Relaxed surfaces of Y2ZnAl3 (R-3m)

Miller indices refer to the conventional cell with roughly a = 5.5 Å, c = 13.6 Å. A slab's termination, or an adsorbate's site, needn't be the most stable one. Unless it was free, the lattice is the bulk crystal's, which may come from another functional.

A (10-11) slab with AlY2 beyond the crystal's formula (7 Al, 6 Y and 2 Zn atoms), relaxed in r2SCAN:
15
Lattice="5.491 0 0 -2.6872 4.7885 0 0 0 25.4695" pbc="T T F"
Y 1.432 2.377 7.712
Al 4.16 0.779 8.075
Y -1.283 3.966 8.83
Zn 2.817 1.566 10.447
Al 0.059 1.563 10.454
Al 1.47 3.972 10.454
Y -1.273 3.96 12.192
Al 1.46 2.36 12.735
Y 4.193 0.76 13.278
Al 1.451 0.749 15.016
Zn 0.104 3.154 15.022
Al 2.861 3.157 15.016
Y 4.203 0.754 16.64
Al -1.24 3.941 17.395
Y 1.489 2.343 17.758

A (10-11) slab with Y4Zn2 beyond the crystal's formula (12 Al, 12 Y and 6 Zn atoms), relaxed in r2SCAN:
30
Lattice="5.549 0 0 0 9.477 0 0 0 25.4695" pbc="T T F"
Y 0 4.719 7.738
Y 2.775 9.402 7.739
Al 0 1.538 8.066
Zn 2.775 6.259 8.204
Y 2.775 3.112 8.823
Y 0 7.862 8.843
Al 1.38 0.75 10.455
Al 4.169 0.75 10.455
Zn 0 3.108 10.456
Al 1.392 5.482 10.456
Al 4.157 5.482 10.456
Zn 2.775 7.843 10.459
Y 2.775 3.102 12.194
Y 0 7.843 12.182
Al 0 4.671 12.735
Al 2.775 9.409 12.735
Y 0 1.499 13.287
Y 2.775 6.24 13.276
Zn 2.775 1.499 15.011
Al 1.392 3.86 15.013
Al 4.157 3.86 15.013
Zn 0 6.234 15.013
Al 1.38 8.592 15.014
Al 4.169 8.592 15.014
Y 0 1.48 16.626
Y 2.775 6.23 16.647
Zn 2.775 3.083 17.266
Al 0 7.804 17.404
Y 0 4.623 17.731
Y 2.775 9.417 17.73

A (10-11) slab with Al2Y4Zn3 beyond the crystal's formula (5 Al, 6 Y and 4 Zn atoms), relaxed in r2SCAN:
15
Lattice="5.491 0 0 -2.6872 4.7885 0 0 0 25.4695" pbc="T T F"
Y 1.44 2.372 7.758
Zn 4.173 0.771 8.191
Y -1.295 3.973 8.83
Al 0.049 1.574 10.457
Zn 2.801 1.575 10.461
Al 1.455 3.976 10.457
Y -1.281 3.965 12.182
Al 1.46 2.36 12.735
Y 4.201 0.755 13.287
Al 1.465 0.745 15.012
Zn 0.12 3.145 15.009
Al 2.871 3.146 15.012
Y 4.215 0.747 16.639
Zn -1.253 3.949 17.278
Y 1.48 2.348 17.711

A (10-11) slab with Al2Y2Zn2 beyond the crystal's formula (14 Al, 10 Y and 6 Zn atoms), relaxed in r2SCAN:
30
Lattice="5.491 0 0 -0.1166 9.5771 0 0 0 25.4695" pbc="T T F"
Y 4.048 2.348 7.739
Al 1.306 0.748 8.075
Al 4.079 5.548 8.15
Zn 1.139 7.212 8.343
Y 1.312 4.141 8.693
Y 3.928 8.638 8.666
Zn 2.68 1.541 10.4
Al 5.427 1.539 10.406
Al 4.019 3.97 10.425
Al 2.651 6.367 10.52
Al 1.218 8.78 10.525
Zn 5.326 6.356 10.569
Y 1.275 3.971 12.115
Y 3.962 8.732 12.145
Al 4.024 2.345 12.683
Al 1.234 7.164 12.787
Y 1.295 0.776 13.324
Y 3.983 5.538 13.355
Al 4.039 0.729 14.944
Al 2.607 3.142 14.95
Zn 5.423 3.153 14.901
Al 1.238 5.539 15.044
Zn 2.578 7.968 15.069
Al 5.322 7.97 15.064
Y 1.33 0.871 16.803
Y 3.946 5.368 16.776
Zn 4.119 2.297 17.126
Al 1.179 3.961 17.319
Al 3.952 8.761 17.394
Y 1.21 7.161 17.73

A (10-11) slab with Al8Y6 beyond the crystal's formula (20 Al, 14 Y and 4 Zn atoms), relaxed in r2SCAN:
38
Lattice="5.549 0 0 0 9.477 0 0 0 29.9921" pbc="T T F"
Y 0 4.818 7.748
Al 2.775 6.167 8.083
Y 2.775 3.026 8.842
Y 0 7.908 8.761
Al 0 3.057 10.355
Al 1.402 5.491 10.411
Al 4.147 5.491 10.411
Zn 2.775 7.833 10.428
Al 1.376 0.685 10.543
Al 4.173 0.685 10.543
Y 2.775 3.075 12.129
Y 0 7.828 12.142
Al 0 4.674 12.71
Al 2.775 9.403 12.767
Y 0 1.515 13.332
Y 2.775 6.208 13.285
Zn 2.775 1.489 14.996
Al 1.389 3.877 14.983
Al 4.16 3.877 14.983
Zn 0 6.228 14.996
Al 1.389 8.579 15.009
Al 4.16 8.579 15.009
Y 0 1.464 16.66
Y 2.775 6.248 16.707
Al 2.775 3.053 17.225
Al 0 7.782 17.282
Y 0 4.628 17.85
Y 2.775 9.381 17.863
Al 1.376 2.294 19.449
Al 4.173 2.294 19.449
Zn 2.775 4.623 19.564
Al 1.402 6.965 19.581
Al 4.147 6.965 19.581
Al 0 9.399 19.637
Y 0 4.548 21.231
Y 2.775 9.43 21.15
Al 2.775 6.289 21.91
Y 0 7.638 22.244

A (10-11) slab with Al2Y2Zn beyond the crystal's formula (8 Al, 6 Y and 3 Zn atoms), relaxed in r2SCAN:
17
Lattice="5.491 0 0 -2.6872 4.7885 0 0 0 27.7439" pbc="T T F"
Y -1.28 3.965 7.809
Al 0.034 1.557 9.319
Al 1.463 3.997 9.319
Zn 2.83 1.558 9.364
Y -1.273 3.96 10.996
Al 1.443 2.37 11.613
Y 4.203 0.754 12.213
Al 1.46 0.753 13.872
Zn 0.117 3.147 13.872
Al 2.862 3.147 13.872
Y 4.209 0.751 15.531
Al -1.209 3.923 16.131
Y 1.506 2.333 16.748
Al -1.229 2.296 18.425
Zn -2.597 4.736 18.38
Al 0.2 4.737 18.425
Y 1.514 2.329 19.935

A (10-11) slab with AlY2Zn6 beyond the crystal's formula (4 Al, 4 Y and 7 Zn atoms), relaxed in r2SCAN:
15
Lattice="5.491 0 0 -2.6872 4.7885 0 0 0 24.3453" pbc="T T F"
Zn 0.103 1.583 7.775
Zn 2.802 1.575 7.776
Zn 1.474 3.924 7.775
Y -1.264 3.955 9.238
Al 1.451 2.365 9.966
Y 4.195 0.759 10.434
Al 1.46 0.753 12.173
Zn 0.117 3.147 12.173
Al 2.862 3.147 12.173
Y 4.217 0.746 13.911
Al -1.218 3.928 14.379
Y 1.497 2.339 15.107
Zn -1.241 2.37 16.571
Zn -2.569 4.719 16.57
Zn 0.13 4.711 16.571
